Relaxed structures: amorphous In72Si28 oxide

A learned potential made each cell by melting and quenching, and DFT then relaxed it at 0 K.

A cell of the glass, with its volume free (In28O64Si11), relaxed in r2SCAN+rVV10:
103
Lattice="11.0401 0 0 0 11.0401 0 0 0 11.0401" pbc="T T T"
In 10.439 2.892 0.109
O 3.308 9.64 0.138
O 3.974 6.913 0.272
O 0.796 10.858 0.301
O 9.382 1.185 0.39
Si 7.94 4.305 0.442
O 3.101 1.22 0.498
O 6.525 3.511 0.54
O 1.265 3.697 0.473
O 10.038 6.755 0.489
O 9.361 9.588 0.528
In 5.414 5.475 0.594
In 8.175 7.828 0.565
In 5.251 1.645 0.718
O 7.444 5.873 0.658
O 1.469 6.96 0.923
In 7.942 0.024 1.35
O 9.005 3.805 1.554
Si 0.045 6.806 1.721
In 2.948 8.217 1.711
In 2.065 2.599 2.05
O 7.276 8.954 2.028
In 10.828 10.14 2.011
O 4.313 2.741 2.127
O 5.929 0.085 2.312
O 1.967 9.99 2.432
O 4.795 8.51 2.631
O 5.435 5.158 2.67
O 0.119 5.505 2.669
O 10.847 8.125 2.681
Si 6.01 9.574 2.834
O 2.838 4.467 2.963
Si 4.397 4.002 3.117
O 9.209 10.931 3.057
O 0.029 2.721 3.261
In 9.628 4.202 3.474
O 2.279 1.344 3.704
O 2.4 7.419 3.724
Si 2.299 10.759 3.834
O 8.448 5.79 4.053
In 1.61 5.516 4.239
O 6.343 9.527 4.46
O 3.633 10.158 4.484
O 4.849 3.624 4.627
In 6.685 4.843 4.644
In 4.276 7.876 4.583
O 0.842 10.508 4.609
O 7.99 3.105 4.845
In 0.47 8.333 4.761
In 8.382 10.289 4.857
In 0.361 1.628 4.986
O 5.464 6.383 5.273
O 11.023 6.285 5.353
O 9.531 8.715 5.445
O 1.497 3.803 5.525
O 9.441 1.077 5.662
O 6.97 0.66 5.798
Si 8.052 1.899 5.945
In 8.922 6.803 5.944
In 5.03 10.669 6.004
In 3.403 3.356 6.145
O 3.758 1.328 6.352
O 1.674 8.54 6.42
O 2.578 6.213 6.512
O 4.242 8.548 6.529
O 7.532 5.3 6.612
O 0.8 1.02 7.005
In 0.741 5.264 7.154
In 5.862 6.389 7.334
Si 3.011 7.655 7.286
O 7.209 8.097 7.333
O 7.844 2.377 7.532
O 10.635 3.465 7.501
O 4.671 4.202 7.505
In 1.309 10.069 7.721
O 9.842 6.091 7.774
Si 0.609 2.291 8.059
In 8.578 4.347 8.142
O 5.17 10.831 8.128
O 2.119 2.923 8.236
In 3.671 1.354 8.407
O 4.189 6.852 8.38
O 2.536 8.537 8.641
O 8.184 10.289 8.697
In 6.842 0.874 8.761
Si 7.548 8.752 8.783
O 10.848 9.309 8.866
Si 5.121 4.017 9.04
O 6.445 4.957 9.156
O 1.076 5.915 9.159
O 2.31 0.127 9.28
O 5.268 2.38 9.325
O 10.931 1.705 9.387
In 10.6 7.301 9.409
O 8.592 7.764 9.551
In 4.328 8.476 9.743
O 6.353 8.653 9.92
In 10.018 10.835 9.965
O 8.897 4.041 10.155
O 4.097 4.404 10.287
In 2.31 5.426 10.678
O 6.671 0.573 10.803
Si 2.359 10.948 10.912
